Relaxed surfaces of PrAg2In (Fm-3m)

Miller indices refer to the conventional cell with roughly a = 7.1 Å. A slab's termination, or an adsorbate's site, needn't be the most stable one. Unless it was free, the lattice is the bulk crystal's, which may come from another functional.

A (110) slab (6 Ag, 3 In and 3 Pr atoms), relaxed in RPBE:
12
Lattice="5.1425 0 0 0 7.2726 0 0 0 20.7025" pbc="T T F"
Ag 2.571 2.024 7.637
Ag 2.571 5.249 7.637
Pr 0 0 7.812
In 0 3.636 7.918
In 2.571 0 10.351
Ag 0 1.737 10.351
Pr 2.571 3.636 10.351
Ag 0 5.536 10.351
In 0 3.636 12.785
Pr 0 0 12.89
Ag 2.571 2.024 13.065
Ag 2.571 5.249 13.065

A (110) slab with O added as an adsorbate (6 Ag, 3 In, 1 O and 3 Pr atoms), relaxed in RPBE with the first 8 atoms held:
13
Lattice="5.1425 0 0 0 7.2726 0 0 0 20.7025" pbc="T T F"
Ag 2.571 2.024 6.387
Ag 2.571 5.249 6.387
Pr 0 0 6.562
In 0 3.636 6.668
In 2.571 0 9.101
Ag 0 1.737 9.101
Pr 2.571 3.636 9.101
Ag 0 5.536 9.101
In 0 3.636 11.491
Pr 0 0 11.772
Ag 2.571 2.266 12.03
Ag 2.571 5.006 12.03
O 2.571 0 12.121

A (110) slab with O added as an adsorbate (6 Ag, 3 In, 1 O and 3 Pr atoms), relaxed in RPBE with the first 8 atoms held:
13
Lattice="5.1425 0 0 0 7.2726 0 0 0 20.7025" pbc="T T F"
Ag 2.571 2.024 6.387
Ag 2.571 5.249 6.387
Pr 0 0 6.562
In 0 3.636 6.668
In 2.571 0 9.101
Ag 0 1.737 9.101
Pr 2.571 3.636 9.101
Ag 0 5.536 9.101
In 5.119 3.634 11.472
Pr 4.994 7.255 11.891
Ag 2.516 2.219 11.972
Ag 2.514 5.019 11.99
O 2.878 7.262 12.498
